Relaxed structures from a DFT study of the aqueous cleavage of the Si-O bond of Si(OSi(OH)3)2F-OSi(OH)3 (a cluster model of SiO2) by HF2⁻; 3 further explicit waters

They can include metastable forms and fragments. Learned potentials proposed many of the starting structures.

The reactants' complex (3 F, 16 H, 15 O and 4 Si atoms, charge -1, singlet), relaxed in B3LYP-D4 in a continuum of water:
38
pbc="F F F"
O -0.449 3.068 2.093
Si -0.913 3.103 0.54
O -2.378 2.445 0.295
O -0.901 4.699 0.178
O 0.158 2.321 -0.429
Si 1.339 1.252 -0.622
F 2.71 2.07 -0.786
O 1.494 0.309 0.671
Si 1.437 -1.191 1.348
O 1.119 -1.033 2.928
O 2.865 -1.945 1.217
O 0.318 -2.067 0.525
O 1.143 0.41 -1.976
Si 0.544 -0.807 -2.892
O 1.278 -0.857 -4.345
O 0.841 -2.219 -2.116
O -1.017 -0.537 -3.222
F -2.9 -0.489 2.658
F -2.181 -1.514 0.708
O -2.61 0.217 -1.197
O 3.501 -2.668 -1.304
O -0.743 0.814 3.549
H -0.561 2.237 2.625
H -2.463 1.639 -0.281
H -1.151 4.966 -0.719
H 0.458 -0.347 3.211
H 3.787 -3.589 -1.404
H -0.654 -1.849 0.619
H 2.206 -1.132 -4.398
H 0.581 -2.267 -1.158
H -1.622 -0.242 -2.488
H -2.58 -0.959 1.782
H -3.534 0.135 -1.48
H -2.484 -0.48 -0.498
H 3.153 -2.249 0.314
H 2.62 -2.625 -1.736
H -0.825 1.011 4.495
H -1.586 0.371 3.292

The products' complex (3 F, 16 H, 15 O and 4 Si atoms, charge -1, singlet), relaxed in B3LYP-D4 in a continuum of water:
38
pbc="F F F"
O -0.603 2.672 -0.803
Si 0.272 3.08 0.512
O 0.659 4.642 0.298
O -0.509 2.863 1.918
O 1.648 2.169 0.536
Si 2.33 0.769 0.192
F 2.897 0.126 1.541
O 1.349 -0.264 -0.517
Si 0.946 -1.235 -1.791
O -0.677 -1.395 -1.759
O 1.705 -2.665 -1.648
O 1.444 -0.528 -3.161
O -1.159 0.265 2.098
Si -2.417 -0.052 1.1
O -2.084 0.458 -0.434
O -2.842 -1.615 1.124
O -3.608 0.902 1.686
F -1.716 -3.258 -0.454
F 3.627 1.024 -0.702
O 0.585 -3.635 0.643
O 0.897 2.1 -3.137
O 0.619 -1.639 2.553
H -1.209 1.886 -0.717
H 1.258 5.081 0.921
H -0.709 1.919 2.154
H -1.097 -2.202 -1.299
H 1.447 -3.176 -0.839
H 1.275 0.454 -3.224
H -1.591 -0.184 -1.013
H -2.414 -2.288 0.508
H -4.425 0.987 1.172
H -0.349 -3.62 0.288
H 0.626 -2.356 1.872
H 0.734 -4.529 0.985
H 1.697 2.64 -3.042
H 0.348 2.323 -2.353
H -0.469 -0.448 2.254
H 1.516 -1.269 2.538

An intermediate (3 F, 16 H, 15 O and 4 Si atoms, charge -1, singlet), relaxed in B3LYP-D4 in a continuum of water:
38
pbc="F F F"
O 2.168 0.217 2.629
Si 1.522 0.93 1.321
O 2.319 2.329 1.067
O -0.072 1.226 1.644
O 1.639 0.002 -0.012
Si 0.867 -1.238 -0.79
F 1.703 -2.581 -1.215
O -0.712 -1.06 -1.26
Si -1.964 -0.158 -1.746
O -1.534 1.39 -2.078
O -2.561 -0.688 -3.172
O -3.115 -0.206 -0.588
O 0.413 -2.038 0.712
Si -0.976 -2.289 1.496
O -1.999 -3.347 0.778
O -1.775 -0.862 1.708
O -0.684 -3.035 2.927
F 1.423 3.502 -1.122
F 1.415 -0.563 -2.314
O 0.94 1.946 -2.838
O -1.009 3.09 -0.098
O 2.596 -2.425 2.321
H 2.404 -0.746 2.569
H 2.062 2.83 0.252
H -0.506 1.924 1.09
H -1.481 2.036 -1.32
H -2.778 -1.628 -3.262
H -2.786 -0.421 0.318
H -2.272 -3.178 -0.135
H -1.197 -0.055 1.759
H -0.077 -2.614 3.552
H 1.325 1.05 -2.636
H -0.043 1.791 -2.721
H 1.217 2.673 -2.026
H -0.16 3.452 -0.454
H -1.555 3.849 0.157
H 3.391 -2.637 1.81
H 1.851 -2.466 1.677

An intermediate (3 F, 16 H, 15 O and 4 Si atoms, charge -1, singlet), relaxed in B3LYP-D4 in a continuum of water:
38
pbc="F F F"
O 3.413 -2.387 -0.545
Si 2.269 -1.223 -0.6
O 2.324 -0.34 0.788
O 2.636 -0.33 -1.902
O 0.796 -1.908 -0.712
Si -0.644 -2.142 0.018
F -1.842 -2.707 -0.914
O -1.006 -1.511 1.487
Si -0.416 -1.311 3.001
O -0.943 0.141 3.523
O -1.027 -2.38 4.073
O 1.206 -1.476 2.982
O -1.186 -0.382 -0.678
Si -2.077 0.819 0.071
O -3.404 0.197 0.778
O -1.148 1.556 1.194
O -2.62 1.823 -1.074
F -0.284 -3.668 0.593
F 1.23 1.839 -2.244
O -0.857 3.474 -2.188
O -0.554 0.114 -3.081
O 1.305 2.097 0.34
H 3.224 -3.201 -0.055
H 1.997 0.599 0.729
H 2.139 0.518 -2.066
H -1.05 0.804 2.8
H -0.691 -3.289 4.067
H 1.696 -1.041 2.241
H -3.285 -0.525 1.414
H -0.222 1.819 0.925
H -1.986 2.465 -1.507
H -0.096 -0.635 -3.493
H -0.042 2.919 -2.275
H -1.101 3.717 -3.094
H 0.155 0.782 -2.88
H -0.962 -0.236 -1.678
H 1.761 2.904 0.622
H 1.292 2.107 -0.659
